Relaxed structures: Pbca PdS2(001) on P63/mmc MoSe2(0001)

3 cells of PdS2(001) on 10 of MoSe2(0001), with [100] along [1-100]; the film is strained by +4.6% and −0.8% in the plane and −4.4% along its normal. The learned potential PET-MAD placed the film on the substrate, for up to three pairs of terminations. DFT then relaxed up to 6 Å on each side of the interface, with the rest of the substrate held and the rest of the film rigid, and the same atoms of each slab alone.

The interface (40 Mo, 36 Pd, 72 S and 80 Se atoms), relaxed in r2SCAN+rVV10:
228
Lattice="0 5.733 0 -16.5498 0 0 0 0 60.48" pbc="T T F"
Se -14.89 0.955 7.566
Se -11.58 0.955 7.566
Se -8.27 0.955 7.566
Se -4.96 0.955 7.566
Se -1.65 0.955 7.566
Se -16.545 3.822 7.566
Se -13.235 3.822 7.566
Se -9.925 3.822 7.566
Se -6.615 3.822 7.566
Se -3.305 3.822 7.566
Mo -16.547 1.91 9.22
Mo -13.237 1.91 9.22
Mo -9.927 1.91 9.22
Mo -6.617 1.91 9.22
Mo -3.307 1.91 9.22
Mo -14.892 4.777 9.22
Mo -11.582 4.777 9.22
Mo -8.272 4.777 9.22
Mo -4.962 4.777 9.22
Mo -1.652 4.777 9.22
Se -14.892 0.954 10.869
Se -11.582 0.954 10.869
Se -8.273 0.954 10.869
Se -4.963 0.954 10.869
Se -1.653 0.954 10.869
Se -16.547 3.821 10.869
Se -13.237 3.821 10.869
Se -9.928 3.821 10.869
Se -6.617 3.821 10.869
Se -3.308 3.821 10.869
Se -13.24 1.911 14.154
Se -9.93 1.911 14.154
Se -6.62 1.911 14.154
Se -3.31 1.911 14.154
Se 0 1.911 14.154
Se -14.895 4.777 14.154
Se -11.585 4.777 14.154
Se -8.275 4.777 14.154
Se -4.965 4.777 14.154
Se -1.655 4.777 14.154
Mo -14.895 0.956 15.813
Mo -11.585 0.956 15.813
Mo -8.275 0.956 15.813
Mo -4.965 0.956 15.813
Mo -1.655 0.956 15.813
Mo -13.24 3.822 15.813
Mo -9.93 3.822 15.813
Mo -6.62 3.822 15.813
Mo -3.31 3.822 15.813
Mo 0 3.822 15.813
Se -13.24 1.911 17.473
Se -9.93 1.911 17.473
Se -6.62 1.911 17.473
Se -3.31 1.911 17.473
Se 0 1.911 17.473
Se -14.895 4.777 17.473
Se -11.585 4.777 17.473
Se -8.275 4.777 17.473
Se -4.965 4.777 17.473
Se -1.655 4.777 17.473
Se -14.895 0.956 20.717
Se -11.585 0.956 20.717
Se -8.275 0.956 20.717
Se -4.965 0.956 20.717
Se -1.655 0.956 20.717
Se -13.24 3.822 20.717
Se -9.93 3.822 20.717
Se -6.62 3.822 20.717
Se -3.31 3.822 20.717
Se 0 3.822 20.717
Mo -13.24 1.911 22.376
Mo -9.93 1.911 22.376
Mo -6.62 1.911 22.376
Mo -3.31 1.911 22.376
Mo 0 1.911 22.376
Mo -14.895 4.777 22.376
Mo -11.585 4.777 22.376
Mo -8.275 4.777 22.376
Mo -4.965 4.777 22.376
Mo -1.655 4.777 22.376
Se -14.895 0.956 24.036
Se -11.585 0.956 24.036
Se -8.275 0.956 24.036
Se -4.965 0.956 24.036
Se -1.655 0.956 24.036
Se -13.24 3.822 24.036
Se -9.93 3.822 24.036
Se -6.62 3.822 24.036
Se -3.31 3.822 24.036
Se 0 3.822 24.036
Se -13.241 1.936 27.307
Se -9.935 1.927 27.302
Se -6.625 1.933 27.297
Se -3.31 1.929 27.303
Se -0.007 1.934 27.309
Se -14.898 4.805 27.306
Se -11.587 4.8 27.303
Se -8.28 4.802 27.295
Se -4.967 4.804 27.294
Se -1.659 4.8 27.306
Mo -6.623 3.846 28.948
Mo -14.898 0.987 28.962
Mo -11.587 0.978 28.966
Mo -8.277 0.979 28.959
Mo -4.969 0.984 28.956
Mo -1.66 0.977 28.969
Mo -13.24 3.845 28.961
Mo -9.928 3.837 28.954
Mo -3.32 3.839 28.955
Mo -0.005 3.843 28.963
Se -13.241 1.939 30.629
Se -9.929 1.928 30.626
Se -6.623 1.944 30.619
Se -3.318 1.931 30.627
Se -0.003 1.935 30.632
Se -14.897 4.816 30.604
Se -11.573 4.79 30.606
Se -8.274 4.796 30.601
Se -4.976 4.808 30.599
Se -1.671 4.784 30.606
S -9.684 3.999 33.711
S -4.114 3.988 33.71
S -6.899 5.597 33.669
S -15.173 3.982 33.834
S -12.441 5.602 33.794
S -1.356 5.615 33.794
Pd -9.051 0.486 34.289
Pd -3.53 0.486 34.324
Pd -6.287 3.374 34.264
Pd -14.573 0.484 34.434
Pd -11.813 3.374 34.375
Pd -0.777 3.376 34.409
S -5.696 1.131 34.828
S -8.44 2.731 34.823
S -11.191 1.134 34.896
S -2.945 2.727 34.907
S -0.18 1.141 34.977
S -13.956 2.72 34.97
S -8.429 5.609 37.348
S -11.186 3.999 37.36
S -5.673 3.997 37.351
S -0.154 3.999 37.367
S -13.944 5.607 37.365
S -2.915 5.608 37.354
Pd -11.786 0.506 37.933
Pd -6.271 0.504 37.928
Pd -0.755 0.505 37.929
Pd -14.544 3.369 37.934
Pd -9.027 3.371 37.933
Pd -3.512 3.37 37.928
S -15.146 1.133 38.507
S -9.629 1.133 38.507
S -4.113 1.133 38.507
S -12.386 2.743 38.517
S -6.869 2.743 38.517
S -1.352 2.743 38.517
S -15.153 4.004 40.972
S -9.636 4.004 40.972
S -4.12 4.004 40.972
S -12.39 5.61 40.967
S -6.874 5.61 40.967
S -1.357 5.61 40.967
Pd -14.55 0.507 41.541
Pd -9.034 0.507 41.541
Pd -3.517 0.507 41.541
Pd -11.791 3.371 41.545
Pd -6.274 3.371 41.545
Pd -0.758 3.371 41.545
S -11.194 1.132 42.12
S -5.677 1.132 42.12
S -0.161 1.132 42.12
S -13.95 2.743 42.12
S -8.433 2.743 42.12
S -2.916 2.743 42.12
S -11.19 3.999 44.578
S -5.673 3.999 44.578
S -0.157 3.999 44.578
S -13.942 5.603 44.578
S -8.425 5.603 44.578
S -2.909 5.603 44.578
Pd -11.787 0.506 45.151
Pd -6.27 0.506 45.151
Pd -0.754 0.506 45.151
Pd -14.546 3.37 45.154
Pd -9.029 3.37 45.154
Pd -3.512 3.37 45.154
S -15.146 1.133 45.721
S -9.629 1.133 45.721
S -4.113 1.133 45.721
S -12.386 2.743 45.731
S -6.869 2.743 45.731
S -1.352 2.743 45.731
S -15.153 4.004 48.186
S -9.636 4.004 48.186
S -4.12 4.004 48.186
S -12.39 5.61 48.181
S -6.874 5.61 48.181
S -1.357 5.61 48.181
Pd -14.55 0.507 48.755
Pd -9.034 0.507 48.755
Pd -3.517 0.507 48.755
Pd -11.791 3.371 48.759
Pd -6.274 3.371 48.759
Pd -0.758 3.371 48.759
S -11.192 1.137 49.327
S -5.676 1.137 49.327
S -0.159 1.137 49.327
S -13.951 2.743 49.327
S -8.434 2.743 49.327
S -2.918 2.743 49.327
S -11.194 3.999 51.781
S -5.677 3.999 51.781
S -0.161 3.999 51.781
S -13.953 5.603 51.781
S -8.436 5.603 51.781
S -2.919 5.603 51.781
Pd -11.791 0.512 52.305
Pd -6.275 0.512 52.305
Pd -0.758 0.512 52.305
Pd -14.549 3.357 52.309
Pd -9.033 3.357 52.309
Pd -3.516 3.357 52.309
S -15.159 1.13 52.921
S -9.642 1.13 52.921
S -4.126 1.13 52.921
S -12.4 2.74 52.925
S -6.883 2.74 52.925
S -1.367 2.74 52.925

The strained slab of Pbca PdS2(001) alone (36 Pd and 72 S atoms), relaxed in r2SCAN+rVV10:
108
Lattice="0 5.733 0 -16.5498 0 0 0 0 33.6" pbc="T T F"
S -15.142 4.004 7.203
S -9.626 4.004 7.203
S -4.109 4.005 7.203
S -12.385 5.602 7.202
S -6.868 5.603 7.202
S -1.352 5.602 7.202
Pd -14.532 0.488 7.828
Pd -9.015 0.488 7.827
Pd -3.498 0.489 7.828
Pd -11.773 3.386 7.828
Pd -6.256 3.386 7.828
Pd -0.739 3.386 7.828
S -11.177 1.135 8.355
S -5.66 1.135 8.355
S -0.143 1.135 8.356
S -13.934 2.739 8.356
S -8.417 2.738 8.356
S -2.9 2.739 8.357
S -11.179 4.002 10.814
S -5.662 4.002 10.814
S -0.145 4.002 10.814
S -13.937 5.611 10.811
S -8.42 5.611 10.811
S -2.903 5.611 10.811
Pd -11.779 0.509 11.383
Pd -6.262 0.509 11.383
Pd -0.746 0.509 11.383
Pd -14.536 3.373 11.385
Pd -9.019 3.373 11.385
Pd -3.502 3.373 11.385
S -15.137 1.136 11.959
S -9.621 1.136 11.959
S -4.104 1.136 11.959
S -12.377 2.746 11.969
S -6.86 2.746 11.969
S -1.344 2.746 11.969
S -15.144 4.007 14.424
S -9.628 4.007 14.424
S -4.111 4.007 14.424
S -12.382 5.613 14.419
S -6.865 5.613 14.419
S -1.349 5.613 14.419
Pd -14.542 0.51 14.993
Pd -9.025 0.51 14.993
Pd -3.509 0.51 14.993
Pd -11.782 3.374 14.997
Pd -6.266 3.374 14.997
Pd -0.749 3.374 14.997
S -11.185 1.136 15.572
S -5.669 1.136 15.572
S -0.152 1.136 15.572
S -13.941 2.746 15.572
S -8.424 2.746 15.572
S -2.908 2.746 15.572
S -11.181 4.002 18.03
S -5.665 4.002 18.03
S -0.148 4.002 18.03
S -13.934 5.606 18.03
S -8.417 5.606 18.03
S -2.9 5.606 18.03
Pd -11.778 0.509 18.603
Pd -6.262 0.509 18.603
Pd -0.745 0.509 18.603
Pd -14.537 3.373 18.606
Pd -9.02 3.373 18.606
Pd -3.504 3.373 18.606
S -15.137 1.136 19.173
S -9.621 1.136 19.173
S -4.104 1.136 19.173
S -12.377 2.746 19.183
S -6.86 2.746 19.183
S -1.344 2.746 19.183
S -15.144 4.007 21.638
S -9.628 4.007 21.638
S -4.111 4.007 21.638
S -12.382 5.613 21.633
S -6.865 5.613 21.633
S -1.349 5.613 21.633
Pd -14.542 0.51 22.207
Pd -9.025 0.51 22.207
Pd -3.509 0.51 22.207
Pd -11.782 3.374 22.211
Pd -6.266 3.374 22.211
Pd -0.749 3.374 22.211
S -11.184 1.14 22.778
S -5.667 1.14 22.778
S -0.15 1.14 22.778
S -13.942 2.746 22.779
S -8.426 2.746 22.779
S -2.909 2.746 22.779
S -11.185 4.003 25.233
S -5.669 4.003 25.233
S -0.152 4.003 25.233
S -13.944 5.606 25.233
S -8.427 5.606 25.233
S -2.911 5.606 25.233
Pd -11.783 0.515 25.757
Pd -6.266 0.515 25.757
Pd -0.75 0.515 25.757
Pd -14.541 3.36 25.761
Pd -9.024 3.36 25.761
Pd -3.508 3.36 25.761
S -15.15 1.134 26.372
S -9.634 1.134 26.372
S -4.117 1.134 26.372
S -12.391 2.743 26.377
S -6.875 2.743 26.377
S -1.358 2.743 26.377
